Relaxed point defects in InP (F-43m)

Each is one defect in a periodic cell, named by the atoms that it adds and removes. Nearby atoms may have rearranged, and its site needn't be the most stable one. Unless it was free, the lattice is the bulk crystal's, which may come from another functional.

One P vacancy (In27P26, atomic moments summing to 0.5 μB), loosely relaxed in r2SCAN+rVV10:
53
Lattice="-8.8286 0 8.8286 0 8.8286 8.8286 -8.8286 8.8286 0" pbc="T T T"
In -8.827 5.915 2.934
P -4.412 4.404 4.391
P -7.361 7.386 4.4
P -10.276 10.246 4.391
In -2.911 2.967 5.845
In -5.867 5.911 5.846
In -8.834 8.799 5.918
In -2.94 8.812 5.872
P -7.38 4.414 7.322
P -13.218 10.247 7.325
P -10.305 7.325 7.384
P -4.415 7.351 7.353
P -7.349 10.296 7.352
P -10.282 13.23 7.353
In -5.828 2.985 8.72
In -11.764 2.961 8.817
In -14.717 5.939 8.838
In -2.913 5.91 8.801
In -5.883 8.834 8.824
In -8.806 11.77 8.83
In -8.764 0.244 8.921
In -8.835 5.854 8.852
In -11.764 8.807 8.859
P -10.232 4.324 10.337
P -7.347 7.342 10.289
P -13.304 7.432 10.345
P -10.285 10.3 10.297
P -4.41 10.299 10.291
P -13.238 13.223 10.296
P -7.354 13.259 10.295
P -10.267 16.23 10.279
In -17.477 11.498 11.625
In -14.869 9.077 11.739
In -5.892 11.771 11.746
In -11.769 5.892 11.755
In -8.817 8.823 11.756
In -2.964 8.805 11.761
In -11.755 11.766 11.783
In -14.733 14.686 11.769
P -10.287 7.348 13.227
P -7.356 10.299 13.226
P -16.202 13.166 13.191
P -10.301 13.269 13.226
P -13.254 16.154 13.234
P -13.218 10.317 13.266
In -8.823 5.887 14.703
In -5.909 8.802 14.687
In -14.693 11.79 14.721
In -8.856 11.769 14.678
In -11.778 14.712 14.72
P -10.326 10.317 16.151
P -13.253 13.269 16.208
P -16.215 16.241 16.224
